Relaxed point defects in Cu2MgSiSe3S (Cm)

Each is one defect in a periodic cell, named by the atoms that it adds and removes. Nearby atoms may have rearranged, and its site needn't be the most stable one. Unless it was free, the lattice is the bulk crystal's, which may come from another functional.

P in place of one Se atom (Cu12Mg6PS6Se17Si6, atomic moments summing to 0.7 μB), relaxed in HSE06:
48
Lattice="3.9057 -7.9372 -5.3565 4.0168 -7.9372 5.3457 -7.9224 -7.9372 0.0108" pbc="T T T"
S -0.265 -11.88 -4.062
S 3.694 -7.938 -4.109
Mg -2.032 -15.897 -2.959
Si -1.981 -11.92 -2.751
Mg 1.89 -11.929 -2.814
Si 2.003 -7.944 -2.779
Se -1.965 -17.997 -1.427
Se 1.992 -17.681 -1.421
Se 1.994 -14.086 -1.425
Se -1.966 -13.781 -1.432
Se 5.947 -13.714 -1.397
Se -5.911 -9.765 -1.383
Se 2.001 -9.769 -1.409
Se 1.995 -6.125 -1.414
Se -2.007 -10.105 -1.341
Se -2.004 -5.784 -1.343
Cu 0.022 -21.917 -0.033
Cu 3.954 -17.943 -0.027
Cu 0.006 -17.741 -0.018
Cu 0.013 -14.002 -0.025
Cu -3.95 -13.794 -0.017
Cu 3.943 -13.797 -0.01
Cu 3.983 -10.03 -0.012
Cu 0.012 -9.822 -0.014
Cu 0.018 -6.053 -0.021
Cu 0.001 -1.884 -0.024
Cu -3.955 -9.889 0.161
Cu -3.928 -5.967 0.19
Se 0.213 -19.842 1.229
Se -3.721 -15.88 1.237
Se 4.16 -15.88 1.243
Se 0.219 -11.922 1.227
P -3.661 -7.933 1.166
Se 0.222 -3.97 1.225
S -0.171 -15.878 1.298
S -4.15 -11.926 1.28
S 3.762 -11.919 1.286
S -0.146 -7.944 1.257
Mg 5.903 -11.907 2.529
Si -1.903 -7.944 2.512
Mg 1.965 -7.922 2.533
Si -1.889 -15.874 2.597
Mg 1.942 -15.879 2.586
Si -5.866 -11.9 2.589
Mg -2.013 -11.901 2.552
Si 2.044 -11.909 2.591
Se 2.039 -10.08 3.94
Se -1.877 -14.055 3.962

P in place of one Se atom (Cu12Mg6PS6Se17Si6, charge -1), relaxed in HSE06:
48
Lattice="3.9057 -7.9372 -5.3565 4.0168 -7.9372 5.3457 -7.9224 -7.9372 0.0108" pbc="T T T"
S -0.237 -11.905 -4.086
S 3.76 -7.943 -4.06
Mg -1.919 -15.873 -2.873
Si -1.937 -11.918 -2.767
Mg 1.884 -11.946 -2.813
Si 2.03 -7.95 -2.786
Se -1.982 -18.033 -1.402
Se 1.995 -17.684 -1.414
Se 2.001 -14.081 -1.418
Se -1.98 -13.731 -1.388
Se 5.965 -13.724 -1.393
Se -2 -10.116 -1.389
Se -5.915 -9.762 -1.395
Se 1.983 -9.768 -1.413
Se 1.987 -6.13 -1.422
Se -1.991 -5.769 -1.386
Cu 0.04 -21.938 -0.019
Cu 3.956 -17.946 -0.029
Cu 0.008 -17.757 -0.025
Cu 0.02 -13.993 -0.031
Cu -3.977 -13.778 0.002
Cu 3.953 -13.792 -0.019
Cu 3.959 -10.019 -0.024
Cu -0.021 -9.795 -0.011
Cu -0.004 -6.068 -0.02
Cu 0.013 -1.878 -0.004
Cu -3.959 -9.887 0.117
Cu -3.954 -5.962 0.121
Se 0.236 -19.852 1.228
Se -3.739 -15.876 1.242
Se 4.188 -15.875 1.238
Se 0.234 -11.903 1.222
P -3.729 -7.93 1.189
Se 0.228 -3.979 1.236
S -0.17 -15.881 1.28
S -4.151 -11.901 1.275
S 3.792 -11.908 1.271
S -0.168 -7.936 1.295
Mg -2.014 -11.875 2.536
Mg 5.929 -11.903 2.521
Si -2.008 -7.943 2.488
Mg 1.937 -7.935 2.539
Si -1.887 -15.876 2.582
Mg 1.949 -15.88 2.582
Si -5.85 -11.909 2.59
Si 2.072 -11.91 2.569
Se -1.887 -14.049 3.93
Se 2.057 -10.094 3.944

P in place of one Se atom (Cu12Mg6PS6Se17Si6, charge +1), loosely relaxed in HSE06:
48
Lattice="3.9057 -7.9372 -5.3565 4.0168 -7.9372 5.3457 -7.9224 -7.9372 0.0108" pbc="T T T"
S 3.645 -7.94 -4.137
S -0.195 -11.944 -3.916
Mg -2.04 -14.903 -3.738
Mg 2.016 -12.011 -2.754
Si 2.002 -7.958 -2.764
Si -1.973 -11.807 -2.665
Se -1.436 -17.587 -1.996
Se -1.973 -13.72 -1.47
Se 1.945 -14.17 -1.371
Se 5.916 -13.521 -1.427
Se -1.935 -9.97 -1.357
Se 2.019 -9.815 -1.415
Se 1.917 -6.184 -1.358
Se -5.874 -9.836 -1.348
Se -1.987 -5.789 -1.336
Se 2.135 -17.839 -1.223
Cu -4.063 -5.469 -0.227
Cu -3.957 -13.951 -0.146
Cu -0.147 -21.865 0.017
Cu 0.032 -17.758 -0.024
Cu -0.041 -13.987 -0.017
Cu 3.93 -13.85 -0.034
Cu 0.014 -1.87 -0.049
Cu 4.146 -18.071 0.09
Cu -3.841 -10.073 0.084
Cu 0.062 -9.819 0.05
Cu -0.038 -6.063 0.109
Cu 3.586 -9.977 0.358
Se 4.187 -15.925 1.225
S -4.023 -12.11 1.168
Se 0.306 -3.923 1.223
Se 0.228 -19.812 1.27
Se -3.744 -15.867 1.319
S -0.208 -15.878 1.282
S 3.769 -11.995 1.306
Se 0.201 -11.933 1.26
S -0.344 -7.979 1.343
P -4.023 -8.589 1.74
Si -5.686 -11.797 2.445
Mg 1.941 -15.825 2.499
Si -1.875 -15.982 2.619
Mg 5.904 -11.97 2.58
Mg -2.008 -11.943 2.601
Si 2.043 -11.916 2.598
Mg 1.85 -7.833 2.565
Si -2.01 -8.138 2.732
Se 2.074 -10.06 3.901
Se -1.994 -14.157 4.039
